Relaxed surfaces of CdS (F-43m)

Miller indices refer to the conventional cell with roughly a = 5.9 Å. A slab's termination, or an adsorbate's site, needn't be the most stable one. Unless it was free, the lattice is the bulk crystal's, which may come from another functional.

A (110) slab (11 Cd and 11 S atoms), relaxed in r2SCAN+rVV10 with the first 6 atoms held:
22
Lattice="4.1486 0 0 0 5.867 0 0 0 35.123" pbc="T T F"
Cd 0 0 15.487
S 2.074 1.467 15.487
Cd 2.074 2.934 17.562
S 0 4.4 17.562
Cd 0 0 19.636
S 2.074 1.467 19.636
S 2.074 1.562 7.075
Cd 0 0.397 7.7
Cd 2.074 2.925 9.186
S 0 4.388 9.335
S 2.074 1.475 11.319
Cd 0 0.005 11.411
Cd 2.074 2.916 13.402
S 0 4.38 13.441
Cd 2.074 2.916 21.721
S 0 4.38 21.683
Cd 0 0.005 23.712
S 2.074 1.475 23.804
S 0 4.388 25.788
Cd 2.074 2.925 25.937
Cd 0 0.397 27.423
S 2.074 1.562 28.048
